Relaxed surfaces of NaC16Ca4Hg2Tl (P-3m1)

Miller indices refer to the conventional cell with roughly a = 5.0 Å, c = 16.8 Å. A slab's termination, or an adsorbate's site, needn't be the most stable one. Unless it was free, the lattice is the bulk crystal's, which may come from another functional.

A (0001) slab (16 C, 4 Ca, 2 Hg, 1 Na and 1 Tl atoms), relaxed in r2SCAN+rVV10 with the first 5 atoms held:
24
Lattice="4.9708 0 0 -2.4854 4.3048 0 0 0 29.4174" pbc="T T F"
Ca 0 0 12.115
Hg 0 2.87 13.558
Ca 2.485 1.435 14.592
Tl 0 0 15.824
Ca 0 2.87 17.056
Na 0 0 7.329
C 1.247 0.72 9.742
C 3.724 0.72 9.742
C 0 1.441 9.739
C 2.485 2.865 9.742
C -1.238 3.585 9.739
C 1.238 3.585 9.739
C 2.485 1.435 9.759
C 0 2.87 9.753
Hg 2.485 1.435 18.105
Ca 0 0 19.528
C 1.245 0.719 21.979
C 3.726 0.719 21.979
C 0 1.437 21.977
C 2.485 1.435 21.964
C 0 2.87 21.959
C 2.485 2.867 21.979
C -1.241 3.586 21.977
C 1.241 3.586 21.977

A (0001) slab (32 C, 8 Ca, 4 Hg, 2 Na and 2 Tl atoms), relaxed in r2SCAN+rVV10 with the first 14 atoms held:
48
Lattice="4.9708 0 0 0 8.6096 0 0 0 31.6484" pbc="T T F"
Ca 0 0 12.115
Ca 2.485 4.305 12.115
Hg 0 2.87 13.558
Hg 2.485 7.175 13.558
Ca 2.485 1.435 14.592
Ca 0 5.74 14.592
Tl 0 0 15.824
Tl 2.485 4.305 15.824
Ca 0 2.87 17.056
Ca 2.485 7.175 17.056
Hg 2.485 1.435 18.091
Hg 0 5.74 18.091
Ca 0 0 19.534
Ca 2.485 4.305 19.534
Na 0 8.594 7.405
C 1.248 0.707 9.727
C 3.723 0.707 9.727
C 0 1.43 9.721
C 2.485 1.425 9.738
C 0 2.859 9.722
C 2.485 2.855 9.71
C 1.24 3.573 9.701
C 3.73 3.573 9.701
C 1.241 5.005 9.703
C 3.73 5.005 9.703
C 0 5.72 9.727
C 2.485 5.724 9.707
C 0 7.149 9.724
C 2.485 7.153 9.733
C 1.248 7.871 9.725
C 3.723 7.871 9.725
C 1.245 0.732 21.947
C 3.726 0.732 21.947
C 2.485 1.446 21.927
C 0 1.45 21.939
C 0 2.88 21.91
C 2.485 2.875 21.927
C 1.238 3.598 21.921
C 3.733 3.598 21.921
C 1.238 5.043 21.923
C 3.733 5.043 21.923
C 0 5.761 21.915
C 2.485 5.765 21.925
C 0 7.19 21.941
C 2.485 7.195 21.922
C 1.245 7.909 21.945
C 3.726 7.909 21.945
Na 2.485 4.32 24.244

A (10-10) slab (48 C, 12 Ca, 6 Hg, 3 Na and 3 Tl atoms), relaxed in r2SCAN+rVV10 with the first 44 atoms held:
72
Lattice="4.9708 0 0 0 16.6284 0 0 0 32.2393" pbc="T T F"
C 1.237 2.231 12.536
C 3.734 2.231 12.536
C 1.237 14.395 12.535
C 3.734 14.395 12.535
C 0 2.24 13.25
Hg 0 6.048 13.25
Ca 0 9.546 13.25
C 0 14.383 13.25
C 2.485 2.233 13.256
C 2.485 14.397 13.256
C 0 2.231 14.678
C 2.485 2.245 14.685
Ca 2.485 7.082 14.685
Hg 2.485 10.581 14.685
C 0 14.395 14.678
C 2.485 14.388 14.685
C 1.248 2.233 15.399
C 3.723 2.233 15.399
C 1.248 14.397 15.399
C 3.722 14.397 15.399
Na 0 0 16.12
Ca 0 4.605 16.12
Tl 0 8.314 16.12
Ca 0 12.024 16.12
C 1.248 2.231 16.84
C 3.722 2.231 16.84
C 1.248 14.395 16.84
C 3.723 14.395 16.84
C 0 2.233 17.561
C 2.485 2.24 17.555
Hg 2.485 6.048 17.555
Ca 2.485 9.546 17.555
C 0 14.397 17.561
C 2.485 14.383 17.555
C 0 2.245 18.99
C 2.485 2.231 18.983
Ca 0 7.082 18.99
Hg 0 10.581 18.99
C 0 14.388 18.99
C 2.485 14.395 18.983
C 1.237 2.233 19.704
C 3.734 2.233 19.704
C 1.237 14.397 19.704
C 3.734 14.397 19.704
Ca 0 5.136 7.087
Hg 2.485 7.119 8.028
C 1.234 4.439 9.003
C 3.737 4.439 9.003
C 2.485 3.891 9.438
C 0 3.861 9.461
Ca 0 6.547 10.022
C 0 2.905 10.54
C 2.485 2.875 10.489
Na 2.485 14.466 10.538
C 1.241 2.562 11.147
C 3.73 2.562 11.147
Tl 2.485 7.928 11.647
Ca 2.485 4.696 12.14
Ca 2.485 11.932 20.1
Tl 2.485 8.701 20.592
C 1.241 14.066 21.092
C 3.73 14.066 21.092
Na 2.485 2.163 21.701
C 0 13.723 21.699
C 2.485 13.754 21.751
Ca 0 10.082 22.217
C 2.485 12.737 22.801
C 0 12.767 22.778
C 1.234 12.19 23.236
C 3.737 12.19 23.236
Hg 2.485 9.51 24.211
Ca 0 11.493 25.152

A (10-10) slab (80 C, 20 Ca, 10 Hg, 5 Na and 5 Tl atoms), relaxed in r2SCAN+rVV10 with the first 44 atoms held:
120
Lattice="4.9708 0 0 0 16.6284 0 0 0 40.8489" pbc="T T F"
C 1.248 2.231 16.84
C 3.722 2.231 16.84
C 1.248 14.395 16.84
C 3.723 14.395 16.84
C 0 2.233 17.561
C 2.485 2.24 17.555
Hg 2.485 6.048 17.555
Ca 2.485 9.546 17.555
C 0 14.397 17.561
C 2.485 14.383 17.555
C 0 2.245 18.99
C 2.485 2.231 18.983
Ca 0 7.082 18.99
Hg 0 10.581 18.99
C 0 14.388 18.99
C 2.485 14.395 18.983
C 1.237 2.233 19.704
C 3.734 2.233 19.704
C 1.237 14.397 19.704
C 3.734 14.397 19.704
Na 2.485 0 20.424
Ca 2.485 4.605 20.424
Tl 2.485 8.314 20.424
Ca 2.485 12.024 20.424
C 1.237 2.231 21.145
C 3.734 2.231 21.145
C 1.237 14.395 21.145
C 3.734 14.395 21.145
C 0 2.24 21.859
C 2.485 2.233 21.866
Hg 0 6.048 21.859
Ca 0 9.546 21.859
C 0 14.383 21.859
C 2.485 14.397 21.866
C 0 2.231 23.288
C 2.485 2.245 23.294
Ca 2.485 7.082 23.294
Hg 2.485 10.581 23.294
C 0 14.395 23.288
C 2.485 14.388 23.294
C 1.248 2.233 24.009
C 3.723 2.233 24.009
C 1.248 14.397 24.008
C 3.722 14.397 24.008
Ca 0 5.303 7.07
Hg 2.485 7.299 7.814
C 1.235 4.854 9.062
C 3.736 4.854 9.062
C 0 4.295 9.542
C 2.485 4.302 9.499
Ca 0 7.048 9.869
C 0 3.345 10.623
C 2.485 3.293 10.551
Na 2.485 11.884 11.018
C 1.243 2.974 11.211
C 3.728 2.974 11.211
Tl 2.485 8.47 11.522
Ca 2.485 5.188 12.073
C 1.244 2.54 12.569
C 3.727 2.54 12.569
Ca 0 10.371 12.684
Hg 0 6.847 12.987
C 1.239 12.561 13.021
C 3.732 12.561 13.021
C 0 2.432 13.267
C 2.485 2.415 13.273
C 2.485 13.055 13.542
C 0 13.054 13.554
Ca 2.485 7.447 14.611
Hg 2.485 10.449 14.622
C 0 2.284 14.686
C 2.485 2.298 14.688
C 0 13.89 14.748
C 2.485 13.848 14.761
C 1.247 2.259 15.403
C 3.724 2.259 15.403
C 1.25 14.126 15.423
C 3.721 14.126 15.423
Na 0 16.515 15.759
Ca 0 4.741 15.937
Tl 0 8.274 16.148
Ca 0 11.852 16.19
Ca 0 4.776 24.659
Tl 0 8.354 24.701
Ca 0 11.887 24.911
Na 0 0.114 25.09
C 1.25 2.502 25.426
C 3.721 2.502 25.426
C 1.247 14.369 25.446
C 3.724 14.369 25.446
C 0 2.739 26.1
C 2.485 2.78 26.088
Hg 2.485 6.18 26.227
Ca 2.485 9.182 26.238
C 0 14.344 26.163
C 2.485 14.33 26.161
C 0 3.575 27.295
C 2.485 3.573 27.307
C 0 14.196 27.582
C 2.485 14.214 27.575
C 1.239 4.067 27.828
C 3.732 4.067 27.828
Hg 0 9.782 27.862
Ca 0 6.257 28.165
C 1.244 14.088 28.28
C 3.727 14.088 28.28
Ca 2.485 11.441 28.776
Tl 2.485 8.159 29.326
C 1.243 13.654 29.637
C 3.728 13.654 29.637
Na 2.485 4.744 29.831
C 0 13.284 30.226
C 2.485 13.335 30.298
Ca 0 9.58 30.979
C 0 12.333 31.307
C 2.485 12.326 31.35
C 1.235 11.774 31.787
C 3.736 11.774 31.787
Hg 2.485 9.329 33.035
Ca 0 11.325 33.779

A (11-21) slab (80 C, 20 Ca, 10 Hg, 5 Na and 5 Tl atoms), relaxed in r2SCAN+rVV10 with the first 47 atoms held:
120
Lattice="8.6096 0 0 4.3048 16.8131 0 0 0 27.9701" pbc="T T F"
C 1.442 1.472 11.852
C 2.87 1.481 11.853
C 5.74 1.486 11.854
C 7.168 1.474 11.852
Ca 8.61 3.819 12.202
Hg 2.87 5.247 12.416
C 3.584 13.685 12.426
C 5.026 13.687 12.427
C 7.889 13.687 12.415
C 9.33 13.689 12.415
Ca 5.74 6.27 12.569
Tl 8.61 7.488 12.751
Ca 2.87 8.706 12.933
C 0.721 1.289 13.086
C 3.584 1.289 13.075
C 5.025 1.291 13.075
C 7.889 1.287 13.086
Hg 5.74 9.729 13.086
Ca 8.61 11.157 13.299
C 5.74 13.495 13.649
C 10.051 13.502 13.65
C 11.48 13.49 13.648
C 7.168 13.504 13.65
Na 8.61 15.711 13.98
C 1.435 1.118 14.312
C 2.863 1.107 14.31
C 5.746 1.104 14.31
C 7.175 1.114 14.311
Ca 4.305 3.452 14.661
Hg 7.175 4.879 14.874
C 3.584 13.319 14.873
C 5.026 13.322 14.873
C 7.889 13.318 14.884
C 9.33 13.32 14.885
Ca 10.045 5.902 15.027
Tl 4.305 7.121 15.209
Ca 7.175 8.339 15.391
C 0.721 0.924 15.534
C 3.584 0.92 15.544
C 5.025 0.922 15.545
C 7.889 0.921 15.533
Hg 10.045 9.362 15.544
Ca 4.305 10.789 15.757
C 5.746 13.135 16.108
C 7.175 13.123 16.106
C 10.045 13.128 16.107
C 11.473 13.137 16.108
C 4.92 14.597 7.718
C 12.292 14.658 7.723
Ca 8.735 12.816 8.02
Na 8.523 16.708 8.699
C 5.828 14.401 8.792
C 7.211 14.442 8.779
C 11.392 14.505 8.814
C 10.013 14.615 8.817
Na 0.098 0.04 8.977
Ca 3.927 4.311 9.132
C 9.42 3.831 9.274
C 8.037 3.958 9.402
C 2.839 2.294 9.505
Hg 6.659 5.901 9.622
C 1.461 2.592 9.697
C 5.759 2.78 9.749
Ca 9.637 6.26 9.74
C 7.177 2.856 9.846
Tl 4.021 7.572 10.002
C 5.018 14.183 10.005
C 12.202 14.214 10.012
C 7.879 14.269 10.02
C 9.34 14.324 10.033
Ca 7.003 9.005 10.292
Hg 9.93 10.273 10.479
C 3.568 1.806 10.621
C 0.713 1.878 10.696
C 5.052 1.931 10.658
C 7.889 1.93 10.705
Ca 4.2 11.528 10.909
C 5.746 13.927 11.219
C 7.171 13.949 11.22
C 10.048 13.975 11.225
C 11.474 13.96 11.226
C 1.451 0.758 16.747
C 2.88 0.758 16.769
C 5.739 0.8 16.775
C 7.163 0.809 16.755
Na 4.289 15.289 16.774
C 3.59 12.706 17.269
C 5.023 12.666 17.259
C 7.86 12.651 17.289
C 9.344 12.735 17.316
Ca 8.648 3.282 17.64
Hg 2.755 4.725 17.582
Ca 5.746 5.63 17.598
Tl 8.803 6.977 17.857
C 3.571 0.631 18.029
C 0.722 0.752 17.978
C 5.063 0.762 18.044
C 7.894 0.82 17.99
C 5.742 11.74 18.101
C 7.156 11.799 18.191
C 11.452 11.914 18.205
Ca 3.215 8.258 18.4
Hg 6.146 8.671 18.356
C 10.062 12.115 18.359
C 4.899 10.636 18.553
C 3.52 10.708 18.651
Na 8.551 15.068 18.99
Ca 8.843 10.245 19.117
C 2.85 0.604 19.243
C 1.465 0.945 19.187
C 5.763 1.132 19.229
C 7.187 1.24 19.17
Hg 6.622 4.046 20.039
C 8.027 1.976 20.112
C 0.808 1.79 20.159
Tl 3.685 5.48 20.401
Ca 3.956 2.234 20.479
Hg 9.688 6.951 20.722
Ca 6.587 6.908 20.873
Ca 9.287 3.847 21.333

A (11-20) slab (80 C, 20 Ca, 10 Hg, 5 Na and 5 Tl atoms), relaxed in r2SCAN+rVV10 with the first 32 atoms held:
120
Lattice="8.6096 0 0 0 16.6284 0 0 0 27.4359" pbc="T T F"
C 0.721 2.233 12.47
C 3.584 2.231 12.481
C 5.025 2.233 12.481
C 7.889 2.231 12.469
C 0.721 14.397 12.469
C 3.584 14.395 12.481
C 5.026 14.397 12.481
C 7.889 14.395 12.47
Na 0 0 13.718
C 1.442 2.231 13.718
C 2.87 2.24 13.718
C 5.74 2.245 13.718
C 7.168 2.233 13.718
Ca 0 4.605 13.718
Hg 2.87 6.048 13.718
Ca 5.74 7.082 13.718
Tl 0 8.314 13.718
Ca 2.87 9.546 13.718
Hg 5.74 10.581 13.718
Ca 0 12.024 13.718
C 1.441 14.395 13.718
C 2.87 14.383 13.718
C 5.74 14.388 13.718
C 7.168 14.397 13.718
C 0.721 2.233 14.966
C 3.584 2.231 14.955
C 5.025 2.233 14.955
C 7.889 2.231 14.966
C 0.721 14.397 14.966
C 3.584 14.395 14.955
C 5.026 14.397 14.955
C 7.889 14.395 14.966
C 3.689 2.449 7.691
C 4.918 2.55 7.699
C 3.692 14.079 7.699
C 4.92 14.18 7.691
Na 0 0 8.105
Ca 0.201 4.117 8.182
Ca 8.409 12.511 8.182
Tl 0 8.314 8.341
Ca 5.706 7.05 8.393
Ca 2.904 9.578 8.393
Hg 2.647 6.343 8.568
Hg 5.962 10.286 8.568
C 1.404 2.168 8.744
C 7.206 14.461 8.744
C 2.787 2.281 8.768
C 5.829 2.447 8.776
C 7.217 2.436 8.754
C 1.393 14.193 8.754
C 2.78 14.181 8.776
C 5.823 14.348 8.768
C 0.732 2.163 9.993
C 7.879 2.244 9.992
C 3.589 2.264 9.996
C 5.027 2.311 9.998
C 3.583 14.317 9.998
C 0.73 14.385 9.992
C 5.021 14.365 9.996
C 7.877 14.465 9.993
Na 4.305 0 11.024
Hg 7.084 6.107 11.034
Hg 1.526 10.521 11.034
Ca 1.364 7.122 11.14
Tl 4.305 8.314 11.066
Ca 7.245 9.506 11.14
C 1.435 2.211 11.236
C 2.862 2.223 11.241
C 7.176 2.242 11.237
C 5.75 2.262 11.244
Ca 4.22 4.684 11.152
Ca 4.39 11.945 11.152
C 1.434 14.387 11.237
C 2.859 14.367 11.244
C 5.748 14.405 11.241
C 7.175 14.417 11.236
C 1.435 2.211 16.2
C 2.862 2.223 16.194
C 7.176 2.242 16.199
C 5.75 2.262 16.192
C 1.434 14.387 16.199
C 2.859 14.367 16.192
C 5.748 14.405 16.194
C 7.175 14.417 16.2
Ca 4.22 4.684 16.283
Ca 1.364 7.122 16.296
Ca 7.245 9.506 16.296
Ca 4.39 11.945 16.283
Na 4.305 0 16.412
Hg 7.084 6.107 16.402
Tl 4.305 8.314 16.37
Hg 1.526 10.521 16.402
C 0.732 2.163 17.443
C 7.879 2.244 17.443
C 3.589 2.264 17.439
C 5.027 2.311 17.438
C 3.583 14.317 17.438
C 0.73 14.385 17.443
C 5.021 14.365 17.439
C 7.877 14.465 17.443
C 1.404 2.168 18.692
C 2.787 2.281 18.668
C 5.829 2.447 18.66
C 7.217 2.436 18.682
C 1.393 14.193 18.682
C 2.78 14.181 18.66
C 5.823 14.348 18.668
C 7.206 14.461 18.692
Hg 2.647 6.343 18.868
Hg 5.962 10.286 18.868
Ca 5.706 7.05 19.043
Ca 2.904 9.578 19.043
Tl 0 8.314 19.094
Na 0 0 19.331
Ca 0.201 4.117 19.254
Ca 8.409 12.511 19.254
C 3.689 2.449 19.745
C 4.918 2.55 19.737
C 3.692 14.079 19.737
C 4.92 14.18 19.745

A (11-22) slab (80 C, 20 Ca, 10 Hg, 5 Na and 5 Tl atoms), relaxed in r2SCAN+rVV10 with the first 46 atoms held:
120
Lattice="8.6096 0 0 0 17.3555 0 0 0 28.195" pbc="T T F"
Ca 2.87 7.722 12.069
C 0.721 12.728 12.262
C 3.584 12.723 12.273
C 5.026 12.725 12.273
C 7.889 12.726 12.262
C 1.435 0.016 12.359
C 2.863 0.004 12.356
C 5.746 0.002 12.355
C 7.175 0.011 12.358
Hg 5.74 8.714 12.365
Ca 0 10.096 12.779
Ca 4.305 2.276 13.035
Hg 7.175 3.659 13.448
C 1.441 12.368 13.458
C 2.87 12.357 13.454
C 5.74 12.362 13.456
C 7.168 12.371 13.459
C 0.721 17.005 13.541
C 7.889 17.003 13.54
C 3.584 17 13.551
C 5.025 17.002 13.552
Ca 1.435 4.65 13.745
Tl 4.305 5.83 14.097
Na 0 14.508 14.097
Ca 7.175 7.011 14.45
C 3.584 12.014 14.643
C 5.026 12.016 14.644
Hg 1.435 8.002 14.747
C 0.721 12.013 14.655
C 7.889 12.011 14.654
C 1.442 16.646 14.736
C 7.168 16.648 14.737
C 2.87 16.655 14.739
C 5.74 16.659 14.741
Ca 4.305 9.384 15.16
Ca 0 1.564 15.416
Hg 2.87 2.947 15.83
C 1.435 11.65 15.837
C 7.175 11.645 15.836
C 2.863 11.659 15.84
C 5.746 11.657 15.839
C 0.721 16.29 15.933
C 3.584 16.291 15.922
C 5.025 16.294 15.922
C 7.889 16.288 15.933
Ca 5.74 3.938 16.126
C 4.912 13.763 7.604
C 3.685 13.885 7.616
Ca 0.269 12.205 7.682
Hg 7.113 5.674 8.449
C 7.219 13.57 8.639
C 5.831 13.549 8.655
C 2.789 13.765 8.709
C 1.41 13.915 8.733
Na 0.014 16.142 8.75
Ca 1.512 6.439 8.757
C 3.689 1.203 9.008
C 4.921 1.238 9.015
Tl 4.317 7.756 9.24
Ca 7.18 8.703 9.434
Ca 0.058 2.662 9.629
Hg 1.46 9.475 9.8
C 5.026 13.345 9.868
C 3.591 13.409 9.885
C 7.884 13.424 9.886
C 0.731 13.534 9.921
C 1.399 0.725 9.97
C 2.786 0.775 10.008
C 5.825 0.827 10.025
C 7.213 0.799 9.995
Ca 4.189 10.797 10.506
Hg 2.657 4.497 10.938
C 5.753 13.038 11.077
C 1.436 13.12 11.095
C 2.861 13.106 11.095
C 7.177 13.061 11.076
C 0.733 0.339 11.157
C 3.584 0.385 11.17
C 5.026 0.396 11.174
C 7.877 0.356 11.162
Ca 5.668 5.453 11.199
Na 4.336 15.264 11.536
Tl 8.543 6.812 11.626
Tl 0.067 4.848 16.568
Na 4.274 13.752 16.659
Ca 2.941 6.208 16.996
C 0.732 11.305 17.032
C 3.584 11.265 17.021
C 5.025 11.276 17.025
C 7.876 11.322 17.038
C 5.749 15.91 17.1
C 7.174 15.896 17.1
C 1.433 15.955 17.119
C 2.857 15.979 17.118
Hg 5.953 7.164 17.257
Ca 4.42 0.864 17.689
C 2.785 10.833 18.17
C 1.396 10.862 18.2
C 5.824 10.885 18.187
C 7.211 10.936 18.225
C 7.878 15.482 18.274
C 0.726 15.593 18.309
C 5.018 15.608 18.31
C 3.584 15.671 18.327
Hg 7.149 2.186 18.395
Ca 8.551 8.999 18.566
Ca 1.429 2.958 18.761
Tl 4.293 3.905 18.955
C 3.688 10.422 19.179
C 4.921 10.458 19.187
Ca 7.098 5.222 19.438
Na 8.596 12.874 19.445
C 7.199 15.102 19.462
C 5.821 15.251 19.486
C 2.778 15.467 19.54
C 1.39 15.446 19.556
Hg 1.497 5.987 19.746
Ca 8.341 16.811 20.513
C 4.924 15.131 20.579
C 3.697 15.254 20.591

A (11-23) slab (80 C, 20 Ca, 10 Hg, 5 Na and 5 Tl atoms), relaxed in r2SCAN+rVV10 with the first 49 atoms held:
120
Lattice="8.6096 0 0 4.3048 18.2236 0 0 0 28.1765" pbc="T T F"
Na 4.305 14.156 11.82
Hg 7.175 2.468 12.027
C 3.584 11.608 12.046
C 5.026 11.609 12.047
C 7.889 11.612 12.036
C 9.33 11.614 12.036
Ca 8.61 8.937 12.204
Ca 1.435 3.412 12.45
C 5.746 16.192 12.733
C 7.175 16.2 12.737
C 10.045 16.205 12.739
C 11.473 16.194 12.734
Tl 4.305 4.536 12.954
C 2.87 11.091 13.17
C 5.74 11.095 13.172
C 7.168 11.103 13.175
C 10.051 11.101 13.175
Ca 7.175 5.66 13.458
Ca 8.61 0.134 13.704
Hg 10.045 6.604 13.882
C 5.025 15.683 13.873
C 7.889 15.686 13.862
C 9.33 15.688 13.863
C 12.194 15.681 13.872
Na 8.61 13.139 14.088
Hg 2.87 1.451 14.295
C 3.584 10.595 14.303
C 5.026 10.597 14.304
C 7.889 10.591 14.314
C 9.33 10.593 14.315
Ca 4.305 7.921 14.472
Ca 5.74 2.395 14.718
C 5.74 15.188 15.007
C 7.168 15.177 15.002
C 10.051 15.175 15.001
C 11.48 15.183 15.005
Tl 8.61 3.519 15.222
C 2.863 10.087 15.443
C 5.746 10.084 15.442
C 7.175 10.074 15.438
C 10.045 10.078 15.439
Ca 2.87 4.643 15.726
Ca 8.61 17.341 15.972
Hg 5.74 5.587 16.149
C 3.584 14.669 16.13
C 5.025 14.671 16.131
C 7.889 14.664 16.14
C 9.33 14.666 16.141
Na 4.305 12.122 16.356
Ca 8.688 11.88 7.42
C 4.923 13.527 7.65
C 3.691 13.564 7.664
Ca 7.388 7.818 8.628
C 5.829 13.137 8.662
C 7.213 13.194 8.667
C 11.398 13.194 8.689
C 10.018 13.28 8.707
Na 8.6 15.506 8.961
Hg 10.062 9.207 9.307
C 12.298 17.724 9.524
C 4.919 17.76 9.54
Hg 2.741 3.932 9.623
C 3.591 12.67 9.8
C 5.025 12.662 9.795
C 7.882 12.737 9.83
C 9.343 12.758 9.842
Ca 4.439 10.021 9.995
Ca 5.799 4.54 10.113
C 10.009 17.183 10.449
Ca 4.356 0.917 10.487
C 11.397 17.21 10.483
C 5.823 17.265 10.508
C 7.211 17.256 10.483
Tl 8.673 5.744 10.589
C 5.754 12.147 10.931
C 11.47 12.145 10.93
C 7.178 12.161 10.932
C 10.046 12.171 10.938
Ca 2.904 6.803 11.014
Hg 5.85 7.54 11.315
C 5.025 16.709 11.602
C 7.876 16.685 11.593
C 9.343 16.669 11.585
C 12.194 16.697 11.596
C 3.585 9.562 16.572
C 5.026 9.573 16.577
C 7.877 9.598 16.588
C 9.344 9.588 16.582
Hg 7.056 0.467 16.774
Ca 1.412 1.286 16.978
C 5.75 14.131 17.245
C 7.173 14.114 17.241
C 11.466 14.141 17.25
C 10.042 14.13 17.25
Tl 4.276 2.27 17.614
Ca 8.585 7.11 17.656
C 2.787 8.998 17.661
C 5.824 9.04 17.681
C 10.008 9.011 17.688
C 7.212 9.059 17.713
Ca 7.16 3.437 18.164
Ca 4.225 16.26 18.232
C 7.877 13.534 18.341
C 3.584 13.631 18.389
C 5.019 13.618 18.381
C 9.337 13.571 18.36
Hg 1.589 3.91 18.629
C 3.69 8.486 18.621
C 4.922 8.517 18.634
Hg 7.102 17.463 19.003
Na 8.613 10.782 19.21
C 7.202 13.023 19.48
C 5.821 13.114 19.501
C 10.005 13.148 19.538
C 11.39 13.189 19.535
Ca 5.624 0.281 19.657
Tl 8.776 0.829 19.841
C 4.919 12.772 20.536
C 3.689 12.816 20.552
Ca 8.498 14.486 20.721
